Relaxed crystal structures

HgTe (P3121), relaxed in rev-vdW-DF2:
{"group": "P3_121", "cell": {"a": 4.583, "c": 10.323}, "sites": [["Hg", "3a", 0.6609, 0, "1/3"], ["Te", "3b", 0.5371, 0, "5/6"]]}

Rb2Hg3Te4 (Ibam), relaxed in r2SCAN+rVV10:
{"group": "Ibam", "cell": {"a": 6.876, "b": 12.389, "c": 15.414}, "sites": [["Rb", "8j", 0.2851, 0.3801, 0], ["Hg", "4b", 0.5, 0, 0.25], ["Hg", "8g", 0, 0.1696, 0.25], ["Te", "16k", 0.2777, 0.1306, 0.1334]]}

CsAg2AuTe2 (C2/m), relaxed in r2SCAN:
{"group": "C2/m", "cell": {"a": 10.157, "b": 4.787, "c": 8.498, "beta": 94.74}, "sites": [["Cs", "2d", 0, 0.5, 0.5], ["Au", "2a", 0, 0, 0], ["Ag", "4i", 0.6781, 0, 0.0482], ["Te", "4i", 0.1814, 0, 0.237]]}

RbAgAu2Te2 (Cmme), relaxed in r2SCAN+rVV10:
{"group": "Cmme", "cell": {"a": 5.866, "b": 17.179, "c": 7.133}, "sites": [["Rb", "4g", 0, 0.25, 0.7583], ["Ag", "4a", 0.25, 0, 0], ["Au", "8k", 0.25, 0.0887, 0.5], ["Te", "8m", 0, 0.1156, 0.2001]]}

CsAg2AuTe2 (C2/c), relaxed in r2SCAN:
{"group": "C2/c", "cell": {"a": 7.211, "b": 18.187, "c": 5.986, "beta": 92.01}, "sites": [["Cs", "4d", 0.25, 0.25, 0.5], ["Ag", "4e", 0, 0.0071, 0.25], ["Ag", "4e", 0, 0.4357, 0.25], ["Au", "4e", 0, 0.5939, 0.25], ["Te", "8f", 0.2046, 0.1095, -0.0122]]}

CsAg2AuTe2 (P1), relaxed in rev-vdW-DF2:
{"group": "P1", "cell": {"a": 7.019, "b": 9.378, "c": 6.029, "alpha": 87.83, "beta": 92.05, "gamma": 71.96}, "sites": [["Cs", "1a", 0.015, 0.5, 0.51], ["Cs", "1a", 0.5192, 0.4991, 0.0063], ["Ag", "1a", -0.0468, 0.0054, 0.2846], ["Ag", "1a", 0.1084, 0.9794, 0.7554], ["Ag", "1a", 0.6135, 0.8843, 0.2301], ["Ag", "1a", 0.4263, 0.1216, 0.7957], ["Au", "1a", 0.4031, 0.1944, 0.284], ["Au", "1a", 0.6276, 0.8104, 0.7371], ["Te", "1a", 0.0817, 0.2271, 1.0214], ["Te", "1a", 0.6975, 0.2093, 0.5541], ["Te", "1a", 0.9522, 0.7685, -0.002], ["Te", "1a", 0.3439, 0.7832, 0.4599]]}

CsAg2AuTe2 (P-1), relaxed in r2SCAN+rVV10:
{"group": "P-1", "cell": {"a": 6.996, "b": 9.381, "c": 5.983, "alpha": 87.82, "beta": 92.05, "gamma": 71.92}, "sites": [["Cs", "1g", 0, 0.5, 0.5], ["Cs", "1e", 0.5, 0.5, 0], ["Ag", "2i", 0.9231, 0.0121, 0.2637], ["Ag", "2i", 0.409, 0.116, 0.7842], ["Au", "2i", 0.3887, 0.1909, 0.2755], ["Te", "2i", 0.0679, 0.2289, 0.0127], ["Te", "2i", 0.6774, 0.2125, 0.5468]]}
